Relaxed structures: amorphous Ga46Zn34Sn20 oxide

A learned potential made each cell by melting and quenching, and DFT then relaxed it at 0 K.

A cell of the glass, with its volume free (Ga18O57Sn8Zn14), relaxed in r2SCAN+rVV10:
97
Lattice="10.6174 0 0 0 10.6174 0 0 0 10.6174" pbc="T T T"
Zn 9.137 4.32 0.131
Zn 8.337 9.296 0.22
O 9.978 2.623 0.338
Ga 0.647 9.691 0.408
O 7.139 0.295 0.45
O 1.946 0.588 0.469
O 7.859 5.556 0.893
O 5.629 3.943 1.228
Zn 0.914 2.15 1.447
O 9.832 8.933 1.423
Ga 2.134 7.094 1.548
Zn 4.879 8.178 1.513
O 1.514 3.974 1.582
O 6.963 8.576 1.594
O 1.861 8.895 1.672
O 4.484 10.072 1.727
Zn 4.726 2.68 2.27
Ga 6.867 4.734 2.292
O 0.575 6.433 2.313
Sn 6.44 10.519 2.34
O 3.688 6.998 2.471
Sn 2.688 10.543 2.535
O 0.707 0.62 2.671
Ga 10.052 7.761 2.744
O 3.049 1.881 2.81
Zn 1.127 4.872 3.241
Ga 6.998 7.648 3.176
O 8.253 0.309 3.257
O 6.07 6.088 3.299
O 5.882 1.531 3.356
O 7.961 3.942 3.567
Ga 10 0.035 3.75
O 4.1 4.201 3.796
O 8.636 7.127 3.766
O 5.914 9.04 3.792
Ga 4.196 6.02 3.95
Zn 7.672 2.086 4.067
O 10.459 8.825 4.318
Ga 2.947 2.914 4.358
O 2.756 9.811 4.417
O 1.301 3.708 4.741
O 2.134 6.336 4.71
Zn 1.733 8.196 5.076
Zn 8.103 5.033 5.178
O 9.937 0.998 5.312
O 4.686 7.026 5.507
Ga 9.145 8.015 5.517
Ga 5.558 8.678 5.535
O 3.524 1.847 5.75
O 7.372 1.723 6.017
O 7.341 8.42 5.955
Zn 5.487 1.358 6.105
Zn 10.559 2.579 6.199
Ga 1.832 5.193 6.159
O 9.279 6.297 6.19
Sn 2.907 0.009 6.333
O 6.432 4.808 6.316
O 4.837 10.085 6.451
Ga 8.682 0.533 6.744
O 8.963 3.755 6.674
O 1.613 9.236 6.748
O 3.479 4.595 6.772
O 9.38 9.276 6.991
Sn 4.935 5.882 7.196
O 0.925 3.873 7.258
O 1.002 6.455 7.446
Sn 7.153 3.493 7.674
Zn 2.795 2.997 7.78
Sn 9.997 5.213 7.791
Ga 7.713 8.649 7.835
O 10.033 1.289 7.851
O 5.504 2.252 7.909
O 6.127 7.475 8.007
O 2.541 1.038 8.099
O 3.579 7.276 8.094
Zn 0.299 9.946 8.11
O 7.329 10.459 8.108
O 8.183 5.048 8.781
Ga 1.882 7.272 8.842
O 5.635 4.929 8.937
Ga 4.76 8.308 9.039
O 7.744 2.347 9.28
O 4.618 10.078 9.332
Sn 6.184 0.94 9.416
O 8.217 7.873 9.466
O 1.321 8.884 9.455
Ga 9.43 1.54 9.609
O 2.81 3.593 9.62
O 10.601 5.117 9.722
Ga 3.252 0.746 9.805
Sn 6.951 6.322 9.838
O 9.858 10.414 9.974
Zn 4.635 3.771 10.19
O 4.659 1.776 10.485
Ga 1.59 4.613 10.479
O 2.274 6.385 10.477
O 5.284 7.288 10.495

A cell of the glass, with its volume free (Ga20O60Sn8Zn14), relaxed in r2SCAN+rVV10:
102
Lattice="10.7629 0 0 0 10.7629 0 0 0 10.7629" pbc="T T T"
O 7.535 0.501 0.297
Zn 3.522 8.91 0.303
O 0.042 10.503 0.264
Sn 7.064 9.091 0.488
Zn 0.551 8.525 0.648
Zn 4.652 4.361 0.67
O 5.186 9.754 0.74
O 4.82 2.428 0.762
Ga 1.413 3.537 0.856
O 10.575 4.395 1.035
O 7.644 3.691 1.086
O 2.797 4.731 1.191
Zn 9.339 0.344 1.344
O 6.711 7.307 1.335
Ga 1.588 0.33 1.591
Zn 7.007 1.963 1.613
O 10.518 7.127 1.657
O 2.102 9.131 1.687
O 1.121 2.089 1.854
Ga 9.242 3.679 2.056
O 8.334 9.484 2.104
O 8.996 1.865 2.481
Ga 4.287 1.957 2.461
O 5.24 5.076 2.505
O 3.15 0.538 2.733
O 5.91 1.25 2.959
O 8.958 5.285 3.007
O 3.648 7.187 2.981
Zn 10.132 8.89 3.021
O 0.151 10.672 3.005
Sn 3.28 5.162 3.139
Sn 5.868 6.858 3.062
Ga 10.679 6.138 3.294
Ga 2.424 8.505 3.424
O 3.673 3.212 3.658
O 1.376 4.96 3.698
Ga 7.524 9.307 3.77
Ga 10.219 1.395 3.961
O 5.919 8.562 4.013
O 0.777 7.792 4.052
O 10.041 3.297 4.279
Ga 2.866 0.788 4.527
O 7.751 0.139 4.571
O 6.957 3.289 4.584
O 9.008 8.481 4.624
Ga 6.447 1.451 4.715
O 7.004 6.174 4.832
Sn 8.479 4.646 4.871
O 2.58 9.704 4.858
O 1.415 1.837 4.968
Ga 0.924 3.722 5.02
Zn 5.099 3.792 4.967
O 4.058 5.438 5.042
O 10.215 5.882 5.215
O 4.518 1.181 5.301
O 9.795 1.026 5.757
Sn 10.378 7.756 5.974
Ga 7.091 7.244 6.362
Sn 8.354 10.622 6.514
Ga 2.887 9.043 6.555
O 6.783 1.294 6.657
Ga 4.277 6.034 6.717
Zn 0.47 1.647 6.831
O 8.617 4.167 6.781
O 4.27 7.895 6.806
O 6.998 9.077 6.76
O 5.13 3.45 6.917
O 0.798 3.671 6.878
O 1.485 7.807 6.929
O 9.939 9.377 7.107
O 8.818 6.95 7.185
Sn 4.675 1.494 7.297
Zn 6.992 3.394 7.276
O 5.98 6.201 7.56
O 3.736 10.373 7.555
Zn 9.751 5.165 7.922
Zn 5.405 9.324 7.902
O 2.982 2.283 8.034
O 3.052 5.518 8.022
O 0.808 0.503 8.32
Ga 1.952 4.039 8.309
O 8.729 0.406 8.463
Ga 1.875 7.017 8.681
Zn 8.154 7.461 8.948
O 5.624 0.704 8.958
O 0.623 5.589 8.986
O 7.44 3.03 9.135
Sn 10.276 9.909 9.088
Ga 2.076 1.313 9.349
Ga 5.163 6.754 9.286
Ga 7.375 1.239 9.371
O 6.312 8.238 9.394
O 0.775 8.33 9.524
O 8.662 5.693 9.674
O 3.481 7.514 9.707
O 1.485 3.041 9.838
O 5.673 5.22 10.124
O 8.821 8.815 10.124
Ga 7.382 4.5 10.244
O 2.763 0.293 10.687
Zn 4.716 0.675 10.692
Zn 10.275 5.974 10.76

A cell of the glass, with its volume free (Ga18O57Sn8Zn14), relaxed in r2SCAN+rVV10:
97
Lattice="10.7391 0 0 0 10.7391 0 0 0 10.7391" pbc="T T T"
O 4.135 0.649 0.101
O 5.934 6.918 0.051
Sn 10.408 8.906 0.66
O 6.377 9.612 0.69
O 10.044 4.161 0.953
Ga 2.247 7.242 1.001
O 9.07 7.424 1.011
Ga 4.558 2.206 1.141
O 1.047 10.427 1.092
O 8.998 10.364 1.184
O 1.831 5.458 1.269
O 3.411 8.594 1.426
Zn 8.174 3.666 1.476
Zn 5.294 8.156 1.49
Ga 7.21 0.22 1.706
O 2.886 2.684 1.703
O 5.058 4.508 1.696
Zn 10.102 1.2 1.846
O 0.797 7.939 2.092
Ga 0.417 4.756 2.222
O 5.761 1.467 2.29
O 8.222 1.93 2.354
Zn 3.167 4.474 2.401
O 7.716 5.303 2.426
Ga 8.886 6.686 2.692
Zn 2.066 1.774 3.147
Zn 1.562 9.49 3.056
O 5.932 7.334 3.163
O 2.999 10.683 3.307
Sn 5.964 5.247 3.365
O 0.239 1.437 3.461
O 10.278 5.759 3.492
O 7.12 10.311 3.482
O 1.407 4.035 3.63
Sn 7.021 1.712 4.05
O 4.072 5.122 4.063
O 8.542 7.814 4.081
Ga 6.863 8.631 4.195
O 0.084 9.521 4.443
O 6.544 3.662 4.494
Ga 3.85 0.522 4.788
Ga 10.316 0.541 4.885
O 2.97 2.142 4.915
O 8.654 1.353 5.234
Sn 0.491 4.975 5.175
O 5.584 0.994 5.303
Ga 3.484 3.822 5.254
Ga 9.92 8.178 5.298
O 6.253 8.44 5.899
O 10.607 6.661 6.137
O 2.187 4.795 6.192
O 3.378 10.181 6.231
O 9.968 4.028 6.376
O 0.345 0.616 6.599
O 7.767 6.008 6.58
O 8.891 8.957 6.647
O 4.632 3.825 6.72
Zn 5.185 9.692 6.845
Zn 9.026 2.337 6.897
Zn 6.405 4.725 6.858
Zn 5.501 2.056 6.976
Ga 7.485 7.799 7.282
Ga 1.924 10.547 7.256
Zn 3.584 5.403 7.436
O 7.129 2.988 7.538
O 0.849 9.022 7.511
Sn 9.519 5.545 7.728
Ga 9.956 10.052 7.721
O 3.198 7.225 7.844
O 5.275 0.51 8.032
O 8.964 0.847 8.192
Ga 1.454 7.553 8.39
O 5.363 5.672 8.502
O 6.237 8.597 8.514
O 0.574 5.959 8.731
O 8.618 7.036 8.724
O 9.247 3.799 8.905
O 2.143 0.407 9.01
Ga 4.691 7.421 9.108
Ga 7.549 2.857 9.309
O 1.556 3.371 9.534
Zn 2.97 2.083 9.553
O 4.069 9.123 9.583
O 9.708 9.506 9.575
Sn 5.674 10.401 9.735
Zn 1.997 5.136 9.908
Ga 8.961 0.42 10.031
O 4.545 3.116 10.145
Ga 10.576 3.298 10.098
O 7.187 1.159 10.225
O 1.428 8.2 10.232
O 3.526 6.213 10.354
Zn 7.76 7.167 10.379
Sn 5.295 4.978 10.47
O 7.132 4.1 10.58
O 10.06 1.699 10.727
Sn 2.646 9.991 10.699

A cell of the glass, with its volume free (Ga18O56Sn8Zn13), relaxed in r2SCAN+rVV10:
95
Lattice="10.5214 0 0 0 10.5214 0 0 0 10.5214" pbc="T T T"
Zn 1.529 7.821 0.012
O 2.345 0.502 0.116
Ga 2.489 2.342 0.069
Sn 5.446 3.025 0.443
O 6.268 4.835 0.354
O 0.209 9.173 0.404
O 1.257 5.976 0.525
Ga 6.717 9.295 0.658
O 5.031 10.145 0.89
O 3.492 3.552 1.09
O 9.41 4.201 1.065
Ga 9.727 2.358 1.217
O 5.942 7.679 1.222
Sn 3.175 5.605 1.433
O 3.018 7.653 1.526
O 1.058 2.208 1.563
O 8.03 9.774 1.818
Zn 1.733 0.231 1.891
Ga 9.686 9.045 1.905
Sn 0.049 5.561 2.079
O 5.981 2.351 2.217
Sn 4.415 8.818 2.337
O 9.676 7.294 2.402
O 8.877 1.592 2.621
O 4.789 5.066 2.617
Zn 7.009 0.791 2.791
O 1.824 5 2.856
Zn 1.997 3.092 3.045
O 0.271 10.12 3.06
O 2.966 10.064 3.265
O 5.906 9.738 3.405
Ga 5.304 3.156 3.716
O 9.622 5.028 3.8
Ga 5.685 6.049 3.844
O 3.566 2.681 4.046
O 4.446 7.5 3.981
Ga 9.919 1.15 4.098
O 7.235 6.919 4.142
Zn 9.266 6.987 4.376
Ga 1.426 9.351 4.449
O 0.751 2.43 4.474
Ga 6.961 8.699 4.492
O 0.924 7.59 4.685
Zn 3.91 0.795 4.824
O 5.916 1.522 4.758
O 8.733 9.048 4.82
O 5.817 4.481 4.934
O 8.741 2.368 5.156
Sn 10.17 3.961 5.378
O 0.194 0.091 5.549
Ga 4.164 8.29 5.622
Zn 3.003 3.633 5.721
O 1.503 4.812 5.731
O 2.853 9.607 5.757
Ga 7.283 1.656 6.024
O 5.868 8.855 6.016
O 2.969 1.728 6.401
O 9.685 5.868 6.369
Ga 1.153 1.432 6.539
Sn 1.245 6.674 6.488
Ga 9.414 9.39 6.546
O 3.407 7.062 6.707
Ga 5.854 4.294 6.808
O 0.037 2.842 7.041
O 7.994 0.264 7.133
O 0.351 8.386 7.241
O 4.094 4.033 7.302
O 6.441 2.607 7.355
O 6.645 5.724 7.47
O 8.195 8.197 7.484
Zn 2.008 9.446 7.596
Zn 4.509 1.858 7.717
Sn 8.449 6.263 7.942
Sn 6.479 9.261 7.9
O 4.877 10.465 8.041
O 1.044 0.486 8.092
O 1.774 6.217 8.381
Zn 2.85 4.628 8.642
Ga 3.588 7.177 8.603
Ga 10.425 3.189 8.825
O 9.087 4.44 8.767
O 5.419 7.791 8.872
Zn 7.898 1.228 9.096
O 2.749 8.703 9.231
O 1.62 3.366 9.362
O 7.344 9.941 9.593
O 4.255 2.125 9.655
Zn 0.476 0.131 9.811
Zn 3.974 10.27 9.771
O 9.773 1.755 9.922
O 7.91 6.461 9.89
O 4.012 5.874 9.98
Ga 5.954 6.562 10.222
O 7.321 2.634 10.257
Ga 8.031 4.509 10.337

A cell of the glass, with its volume free (Ga18O56Sn8Zn13), relaxed in r2SCAN+rVV10:
95
Lattice="10.5936 0 0 0 10.5936 0 0 0 10.5936" pbc="T T T"
O 1.968 10.545 0.106
O 7.169 1.02 0.797
O 6.497 6.604 0.836
O 10.428 4.182 0.876
Ga 5.432 8.097 0.875
O 10.188 1.34 1.05
O 7.57 4.04 1.097
Sn 0.135 6.229 1.23
O 3.688 7.503 1.192
O 0.68 8.267 1.249
Ga 3.173 5.69 1.306
Sn 1.526 1.529 1.356
Sn 8.81 2.61 1.684
O 4.431 4.426 1.706
Zn 6.209 5.252 2.224
O 6.049 9.218 2.242
Ga 2.247 8.085 2.436
Ga 6.411 0.553 2.478
O 4.7 1.339 2.469
O 1.77 6.157 2.498
O 9.315 6.437 2.661
O 1.767 0.046 2.795
O 2.213 2.812 2.753
Ga 4.079 3.041 2.957
O 7.811 1.623 3.165
O 9.771 3.415 3.305
Zn 3.636 0.046 3.502
Zn 9.266 8.164 3.525
O 5.34 6.549 3.681
O 3.535 8.703 3.708
O 7.246 4.671 3.832
Ga 9.012 5.012 3.891
O 9.506 10.088 3.894
O 0.777 8.132 3.992
Zn 0.877 3.399 4.136
Sn 5.868 8.421 4.122
Ga 0.721 10.015 4.188
O 6.542 10.367 4.45
O 4.562 3.705 4.601
O 7.741 7.808 4.749
Ga 5.762 5.086 4.832
Sn 8.351 0.779 4.978
O 10.501 5.297 5.024
O 2.792 5.794 5.007
Ga 1.162 6.635 5.064
O 4.032 0.929 5.156
Zn 3.524 7.496 5.46
O 1.71 2.932 5.767
O 1.363 10.537 5.789
Zn 3.193 4.22 6.037
O 5.014 8.513 5.982
Zn 5.62 0.718 6.1
Ga 2.583 1.32 6.07
O 9.667 1.818 6.134
O 7.068 1.946 6.054
O 5.876 5.689 6.513
Ga 8.028 8.266 6.508
O 1.788 7.553 6.62
O 8.404 4.358 6.67
O 8.67 9.947 6.671
Zn 10.23 4.898 6.948
O 9.15 6.866 7.154
Ga 8.337 2.624 7.27
Zn 1.357 9.317 7.346
Ga 7.501 5.802 7.408
Zn 0.537 1.833 7.476
O 5.892 10.475 7.814
O 2.53 1.575 7.914
O 3.73 4.183 7.866
O 6.908 7.738 7.91
Sn 5.069 8.619 8.046
O 1.107 5.27 8.091
O 3.231 9.489 8.125
Zn 5.068 5.373 8.345
O 10.117 3.186 8.439
Ga 9.127 10.528 8.407
O 0.361 0.088 8.458
Ga 2.139 6.785 8.458
O 3.997 6.962 8.621
O 8.01 1.401 8.75
Zn 9.569 7.574 8.9
O 6.883 5.029 8.986
Zn 3.656 2.873 9.109
O 0.92 8.068 9.053
Ga 3.039 0.312 9.221
Sn 6.333 0.546 9.676
Sn 0.771 4.087 9.709
O 9.189 9.296 9.811
O 4.499 1.335 9.862
O 5.548 9.228 10.022
O 9.375 6.251 10.269
Ga 0.474 9.415 10.305
O 2.104 2.748 10.39
O 1.893 5.704 10.484
Ga 7.702 5.497 10.551

A cell of the glass, with its volume free (Ga18O57Sn8Zn14), relaxed in r2SCAN+rVV10:
97
Lattice="10.561 0 0 0 10.561 0 0 0 10.561" pbc="T T T"
O 9.736 3.27 0.01
O 8.128 6.296 0.085
Ga 1.105 9.922 0.278
O 10.003 8.982 0.433
O 7.308 0.903 0.475
O 5.193 7.284 0.497
O 4.818 1.905 0.89
Zn 3.495 3.267 0.861
Ga 3.682 6.379 1.022
Ga 8.462 10.07 1.01
Zn 8.795 4.795 1.144
Zn 6.565 2.642 1.16
Sn 0.242 2.187 1.33
O 5.125 9.857 1.347
O 2.004 7.059 1.641
O 4.324 4.919 1.844
O 1.983 2.913 1.94
Ga 5.972 8.243 1.984
O 1.914 9.72 1.981
O 9.633 0.677 2.08
O 7.159 3.917 2.42
O 7.676 8.998 2.455
Ga 3.683 9.984 2.488
O 9.922 3.374 2.658
O 9.381 5.885 2.743
O 6.597 6.681 2.974
Ga 1.423 8.024 3.108
O 4.481 8.382 3.154
Zn 8.337 2.664 3.426
Sn 5.641 4.917 3.37
Sn 8.462 7.454 3.495
O 10.261 8.547 3.645
Zn 2.498 2.303 3.696
O 3.805 0.697 3.812
Ga 10.476 4.752 3.786
Zn 10.185 10.489 3.825
O 4.504 3.338 3.95
O 7.123 1.402 4.094
O 1.056 6.247 4.157
Ga 5.268 1.725 4.295
O 1.105 1.005 4.479
O 2.353 8.585 4.588
O 1.351 3.715 4.724
O 4.027 6.104 4.932
Ga 4.194 8.096 4.94
O 9.265 3.73 5.076
O 6.531 4.95 5.252
Zn 0.053 2.293 5.524
Sn 2.257 5.314 5.515
O 8.689 7.421 5.489
O 9.176 0.126 5.641
Zn 2.217 10.353 5.636
O 5.967 7.625 5.672
Zn 0.113 7.746 5.724
Ga 7.429 0.833 5.92
O 5.562 1.433 6.08
Sn 7.81 3.996 6.439
O 3.902 9.049 6.543
Sn 5.288 6.025 6.683
O 3.255 4.131 6.806
O 0.996 6.279 6.805
Ga 7.496 8.166 6.791
O 0.95 9.198 6.826
O 6.828 9.916 6.936
O 3.058 0.805 7.192
O 7.993 2.186 7.155
O 0.44 1.633 7.284
Sn 4.898 0.048 7.399
Zn 2.308 2.486 7.388
Sn 9.985 10.302 7.483
O 6.086 4.435 7.692
O 8.794 5.082 7.762
O 3.668 6.539 7.781
Zn 2.582 8.365 7.85
O 9.021 8.478 7.965
Ga 10.555 5.412 8.119
O 6.538 7.06 8.169
O 1.168 4.032 8.47
Ga 2.898 4.94 8.56
O 5.735 1.361 8.789
Ga 5.435 3.165 8.935
O 9.361 0.589 9.142
Zn 0.049 2.325 9.066
Zn 7.859 1.771 9.227
Zn 7.413 5.307 9.223
O 4.848 9.601 9.197
O 3.761 3.555 9.451
O 10.461 6.599 9.523
Ga 5.908 8.141 9.573
O 1.919 8.719 9.662
Ga 8.963 7.813 9.815
O 6.967 3.498 9.942
O 2.633 5.853 10.149
O 7.444 8.882 10.303
O 1.17 1.138 10.421
Ga 1.346 7.139 10.445
Ga 5.48 0.424 10.505
